Relaxed surfaces of Fe2Ni2O5 (C2/m)

Miller indices refer to the conventional cell with roughly a = 21.0 Å, b = 3.0 Å, c = 5.9 Å, beta = 98.2°. A slab's termination, or an adsorbate's site, needn't be the most stable one. Unless it was free, the lattice is the bulk crystal's, which may come from another functional.

A (100) slab (8 Fe, 8 Ni and 20 O atoms), relaxed in r2SCAN+U with the first 18 atoms held:
36
Lattice="3.0166 0 0 0 5.9008 0 0 0 32.8897" pbc="T T F"
O 0 5.725 13.207
Ni 1.508 1.332 13.313
Ni 1.508 4.158 13.279
O 0 2.729 13.388
O 1.508 4.256 15.282
Ni 0 2.827 15.392
Ni 0 5.654 15.357
O 1.508 1.26 15.463
O 0 2.608 17.444
O 0 5.795 17.427
Fe 1.508 1.252 17.521
Fe 0 4.211 18.416
O 1.508 1.244 19.488
O 1.508 4.21 19.539
Fe 0 1.243 20.612
Fe 1.508 4.202 21.506
O 0 2.846 21.583
O 0 5.56 21.6
O 1.508 1.485 7.083
O 1.508 4.086 7.086
Fe 0 2.786 7.312
Fe 1.508 5.737 7.974
O 0 5.739 9.135
O 0 2.781 9.212
Fe 1.508 2.776 10.321
Fe 0 5.734 11.111
O 1.508 4.394 11.236
O 1.508 1.175 11.252
O 1.508 4.179 23.564
O 1.508 1.23 23.734
Ni 0 2.64 23.659
Ni 0 5.717 23.66
Ni 1.508 1.243 25.726
O 0 2.734 25.715
Ni 1.508 4.193 25.666
O 0 5.646 25.716

A (100) slab (8 Fe, 8 Ni and 20 O atoms), relaxed in r2SCAN+U:
36
Lattice="3.0166 0 0 0 5.9008 0 0 0 34.9039" pbc="T T F"
O 0 5.829 7.055
Fe 1.508 5.835 8.043
O 1.508 1.585 9.119
O 1.508 4.205 9.135
Fe 0 2.896 9.227
Ni 1.508 1.302 11.189
O 0 2.893 11.196
Ni 1.508 4.415 11.23
O 0 5.793 11.322
O 1.508 1.414 13.203
Ni 0 2.811 13.302
Ni 0 5.888 13.325
O 1.508 4.324 13.399
O 0 2.955 15.366
O 0 5.671 15.381
Fe 1.508 4.315 15.457
Fe 0 1.371 16.357
O 1.508 4.307 17.424
O 1.508 1.37 17.48
Fe 0 4.307 18.547
Fe 1.508 1.362 19.447
O 0 0.006 19.523
O 0 2.723 19.538
O 1.508 1.354 21.504
Ni 0 2.866 21.602
Ni 0 5.69 21.579
O 1.508 4.264 21.701
O 0 5.785 23.582
Ni 1.508 1.263 23.674
O 0 2.784 23.708
Ni 1.508 4.375 23.715
Fe 0 2.782 25.677
O 1.508 1.473 25.769
O 1.508 4.092 25.785
Fe 1.508 5.743 26.861
O 0 5.749 27.849
